Relaxed surfaces of ErScZr2Ru4 (P4/mmm)

Miller indices refer to the conventional cell with roughly a = 4.6 Å, c = 6.5 Å. A slab's termination, or an adsorbate's site, needn't be the most stable one. Unless it was free, the lattice is the bulk crystal's, which may come from another functional.

A (100) slab (3 Er, 12 Ru, 3 Sc and 6 Zr atoms), relaxed in r2SCAN with the first 8 atoms held:
24
Lattice="4.6115 0 0 0 6.5213 0 0 0 26.8087" pbc="T T F"
Er 0 0 12.251
Ru 2.306 1.659 12.251
Zr 0 3.261 12.251
Ru 2.306 4.862 12.251
Zr 2.306 0 14.557
Ru 0 1.659 14.557
Sc 2.306 3.261 14.557
Ru 0 4.862 14.557
Er 0 0 7.413
Ru 2.306 1.691 7.808
Zr 0 3.261 7.826
Ru 2.306 4.83 7.808
Zr 2.306 0 9.88
Ru 0 1.643 9.929
Ru 0 4.878 9.929
Sc 2.306 3.261 9.998
Er 0 0 16.844
Ru 2.306 1.654 16.889
Zr 0 3.261 16.89
Ru 2.306 4.868 16.889
Zr 2.306 0 19.089
Ru 0 1.643 19.059
Ru 0 4.878 19.059
Sc 2.306 3.261 19.191

A (112) slab (5 Er, 20 Ru, 5 Sc and 10 Zr atoms), relaxed in r2SCAN:
40
Lattice="6.5216 0 0 0 9.2228 0 0 0 24.5434" pbc="T T F"
Er 0 4.606 7.428
Sc 0 -0.001 7.651
Ru 1.639 2.281 7.798
Ru 4.883 2.281 7.798
Zr 3.261 4.658 7.824
Ru 1.668 6.925 7.816
Ru 4.853 6.925 7.816
Zr 3.261 9.178 7.782
Zr 0 2.332 9.918
Zr 0 6.889 9.931
Ru 1.633 9.194 9.941
Ru 4.889 9.194 9.941
Er 3.261 2.301 10.005
Ru 1.621 4.634 9.96
Ru 4.901 4.634 9.96
Sc 3.261 6.919 10.014
Ru 1.622 6.887 12.246
Ru 4.9 6.887 12.246
Er 0 0 12.272
Zr 3.261 0 12.272
Ru 1.622 2.335 12.297
Ru 4.9 2.335 12.297
Sc 0 4.611 12.272
Zr 3.261 4.611 12.272
Sc 3.261 2.303 14.53
Er 3.261 6.921 14.538
Ru 1.633 0.028 14.602
Ru 4.889 0.028 14.602
Zr 0 2.333 14.612
Ru 1.621 4.588 14.584
Ru 4.901 4.588 14.584
Zr 0 6.89 14.626
Ru 1.668 2.297 16.727
Ru 4.853 2.297 16.727
Zr 3.261 4.564 16.719
Ru 1.639 6.941 16.746
Ru 4.883 6.941 16.746
Zr 3.261 0.044 16.762
Sc 0 0 16.892
Er 0 4.616 17.115

A (101) slab (3 Er, 12 Ru, 3 Sc and 6 Zr atoms), relaxed in r2SCAN with the first 10 atoms held:
24
Lattice="4.6115 0 0 0 7.9871 0 0 0 26.5424" pbc="T T F"
Ru 0 2.639 11.372
Ru 2.306 6.679 11.405
Zr 0 0 12.33
Zr 2.306 3.993 12.33
Ru 2.306 1.307 13.255
Ru 0 5.348 13.288
Er 0 2.662 14.213
Sc 2.306 6.656 14.213
Ru 0 7.963 15.137
Ru 2.306 4.017 15.17
Ru 2.306 1.258 8.024
Zr 0 2.58 8.682
Zr 2.306 6.774 8.656
Ru 0 0.022 9.54
Ru 2.306 3.965 9.551
Er 0 5.317 10.398
Sc 2.306 1.336 10.538
Zr 2.306 1.29 16.079
Zr 0 5.356 16.053
Ru 0 2.661 16.993
Ru 2.306 6.668 16.986
Sc 2.306 4 17.896
Er 0 0.029 18.073
Ru 0 5.252 18.497

A (113) slab (12 Er, 48 Ru, 12 Sc and 24 Zr atoms), relaxed in r2SCAN:
96
Lattice="6.5216 0 0 0 23.5137 0 0 0 26.1323" pbc="T T F"
Er 0 0.168 7.603
Zr 3.261 0.454 7.865
Ru 1.611 2.304 8.337
Ru 4.911 2.304 8.337
Ru 1.633 14.196 8.307
Ru 4.889 14.196 8.307
Sc 3.261 16.273 8.54
Sc 0 4.606 8.599
Zr 0 16.199 8.615
Zr 3.261 4.521 8.716
Ru 1.609 18.471 9.127
Ru 4.913 18.471 9.127
Ru 1.644 6.705 9.162
Ru 4.878 6.705 9.162
Er 0 9.049 9.169
Er 3.261 20.748 9.187
Zr 3.261 9.053 9.577
Zr 0 20.74 9.557
Ru 1.622 23.069 9.845
Ru 4.9 23.069 9.845
Ru 1.661 11.169 9.931
Ru 4.861 11.169 9.931
Sc 0 13.462 10.239
Zr 3.261 13.492 10.235
Zr 0 1.829 10.437
Sc 3.261 1.873 10.545
Ru 1.626 15.788 10.772
Ru 4.896 15.788 10.772
Ru 1.637 4.093 10.862
Ru 4.885 4.093 10.862
Zr 3.261 18.099 11.23
Zr 0 6.388 11.277
Er 0 18.076 11.315
Er 3.261 6.361 11.378
Ru 1.624 8.623 11.723
Ru 4.897 8.623 11.723
Ru 1.641 20.394 11.682
Ru 4.881 20.394 11.682
Zr 0 10.788 12.052
Sc 3.261 10.844 12.147
Zr 3.261 22.575 12.087
Sc 0 22.61 12.172
Ru 1.638 13.048 12.519
Ru 4.883 13.048 12.519
Ru 1.616 1.334 12.619
Ru 4.906 1.334 12.619
Zr 0 15.298 12.943
Er 3.261 15.323 12.992
Er 0 3.668 13.14
Zr 3.261 3.694 13.189
Ru 1.645 17.658 13.514
Ru 4.877 17.658 13.514
Ru 1.623 5.943 13.613
Ru 4.899 5.943 13.613
Sc 0 8.148 13.985
Zr 0 19.93 14.045
Sc 3.261 19.895 13.961
Zr 3.261 8.203 14.08
Ru 1.636 10.369 14.409
Ru 4.885 10.369 14.409
Ru 1.62 22.111 14.451
Ru 4.902 22.111 14.451
Er 3.261 0.915 14.818
Er 0 12.63 14.755
Zr 0 0.892 14.902
Zr 3.261 12.604 14.855
Ru 1.624 14.898 15.27
Ru 4.897 14.898 15.27
Ru 1.635 3.203 15.361
Ru 4.886 3.203 15.361
Sc 0 17.118 15.587
Zr 3.261 17.163 15.695
Zr 0 5.499 15.897
Sc 3.261 5.53 15.894
Ru 1.6 7.822 16.202
Ru 4.922 7.822 16.202
Ru 1.639 19.436 16.287
Ru 4.883 19.436 16.287
Zr 0 9.939 16.556
Zr 3.261 21.766 16.576
Er 0 21.757 16.945
Ru 1.652 0.521 17.005
Ru 4.869 0.521 17.005
Er 3.261 9.943 16.963
Ru 1.617 12.286 16.97
Ru 4.905 12.286 16.97
Zr 0 14.471 17.416
Zr 3.261 2.793 17.517
Sc 3.261 14.385 17.533
Sc 0 2.718 17.592
Ru 1.628 4.795 17.825
Ru 4.894 4.795 17.825
Ru 1.65 16.688 17.795
Ru 4.872 16.688 17.795
Zr 0 18.538 18.267
Er 3.261 18.824 18.529

A (312) slab (8 Er, 32 Ru, 8 Sc and 16 Zr atoms), relaxed in r2SCAN:
64
Lattice="9.2228 0 0 -0.0004 11.2956 0 0 0 24.622" pbc="T T F"
Er 4.609 7.555 7.563
Zr 4.68 1.936 7.835
Zr 9.131 1.874 7.828
Sc 0.011 7.519 7.765
Ru 4.633 4.672 7.938
Ru 9.209 4.78 7.895
Ru 4.777 10.409 7.928
Ru 9.043 10.481 7.91
Er 2.303 11.17 8.735
Ru 6.947 8.407 8.929
Ru 2.32 2.771 8.958
Ru 6.903 2.778 9.008
Zr 2.32 5.582 8.994
Zr 6.911 5.595 8.978
Ru 2.289 8.352 9.01
Sc 6.912 11.244 9.032
Ru 9.217 0.947 10.313
Ru 4.612 0.979 10.28
Ru 0.026 6.622 10.311
Ru 4.593 6.592 10.286
Zr 0.011 9.445 10.338
Zr 4.599 9.411 10.297
Er 0.004 3.797 10.392
Sc 4.612 3.789 10.377
Zr 2.307 1.82 11.564
Ru 2.332 4.745 11.624
Sc 2.301 7.53 11.605
Er 6.923 7.541 11.614
Ru 2.283 10.352 11.605
Zr 6.916 1.861 11.661
Ru 6.895 4.707 11.661
Ru 6.941 10.383 11.65
Sc 0.004 0.001 13.017
Ru 4.633 2.823 12.961
Ru 9.197 2.786 12.998
Zr 4.612 5.67 12.961
Ru 4.587 8.443 12.972
Ru 0.022 8.474 13.017
Er 4.605 11.285 13.007
Zr 9.221 5.711 13.058
Er 2.302 3.734 14.23
Sc 6.916 3.742 14.245
Ru 2.28 0.909 14.311
Ru 6.935 0.939 14.336
Ru 2.312 6.584 14.309
Ru 6.916 6.551 14.342
Zr 2.295 9.382 14.283
Zr 6.929 9.416 14.325
Zr 4.617 1.936 15.644
Zr 9.209 1.949 15.628
Ru 4.626 4.753 15.614
Sc 4.616 7.583 15.59
Ru 0.016 10.474 15.612
Ru 9.208 4.76 15.664
Ru 4.581 10.419 15.693
Er 0.002 7.656 15.887
Ru 2.32 2.751 16.727
Ru 6.895 2.858 16.684
Ru 2.485 8.346 16.712
Ru 6.751 8.417 16.694
Zr 6.849 5.594 16.787
Zr 2.397 5.657 16.794
Sc 2.295 0.012 16.857
Er 6.919 11.272 17.059

A (102) slab (8 Er, 32 Ru, 8 Sc and 16 Zr atoms), relaxed in r2SCAN:
64
Lattice="9.223 0 0 0 11.2956 0 0 0 25.9764" pbc="T T F"
Sc 2.306 0.096 7.839
Ru 2.306 3.087 7.969
Zr 2.306 5.773 7.967
Ru 2.306 8.69 7.998
Er 4.768 3.752 8.784
Er 9.067 3.752 8.784
Zr 0.031 9.405 9.045
Zr 4.581 9.405 9.045
Ru 0.086 0.866 9.085
Ru 4.525 0.866 9.085
Ru 0.137 6.592 9.118
Ru 4.475 6.592 9.118
Zr 2.306 1.99 10.348
Sc 6.917 7.413 10.265
Ru 6.917 10.269 10.291
Zr 6.917 1.801 10.372
Ru 6.917 4.643 10.352
Ru 2.306 4.752 10.393
Ru 2.306 10.368 10.382
Sc 2.306 7.593 10.458
Ru 4.624 2.861 11.641
Ru 9.211 2.861 11.641
Zr 4.615 5.6 11.623
Zr 9.219 5.6 11.623
Ru 4.628 8.465 11.615
Ru 9.207 8.465 11.615
Er 0.021 0.016 11.689
Er 4.59 0.016 11.689
Sc 6.917 3.757 12.946
Ru 6.917 6.553 12.914
Zr 6.917 9.372 12.889
Ru 6.917 0.968 12.972
Sc 2.306 3.772 13.031
Ru 2.306 6.562 13.005
Ru 2.306 0.977 13.062
Zr 2.306 9.453 13.088
Ru 0.012 4.669 14.335
Ru 4.599 4.669 14.335
Er 4.633 7.514 14.288
Er 9.202 7.514 14.288
Zr 0.003 1.929 14.353
Zr 4.608 1.929 14.353
Ru 0.016 10.361 14.362
Ru 4.595 10.361 14.362
Sc 6.917 11.232 15.519
Ru 6.917 2.778 15.584
Ru 2.306 2.887 15.624
Zr 6.917 5.539 15.629
Zr 2.306 5.729 15.605
Ru 6.917 8.457 15.595
Sc 2.306 0.116 15.712
Ru 2.306 8.557 15.685
Ru 4.748 0.937 16.858
Ru 9.086 0.937 16.858
Ru 4.698 6.663 16.892
Ru 9.137 6.663 16.892
Zr 4.642 9.421 16.932
Zr 9.192 9.421 16.932
Er 0.156 3.778 17.192
Er 4.455 3.778 17.192
Zr 6.917 1.756 18.01
Ru 6.917 4.443 18.007
Ru 6.917 10.135 17.979
Sc 6.917 7.434 18.138
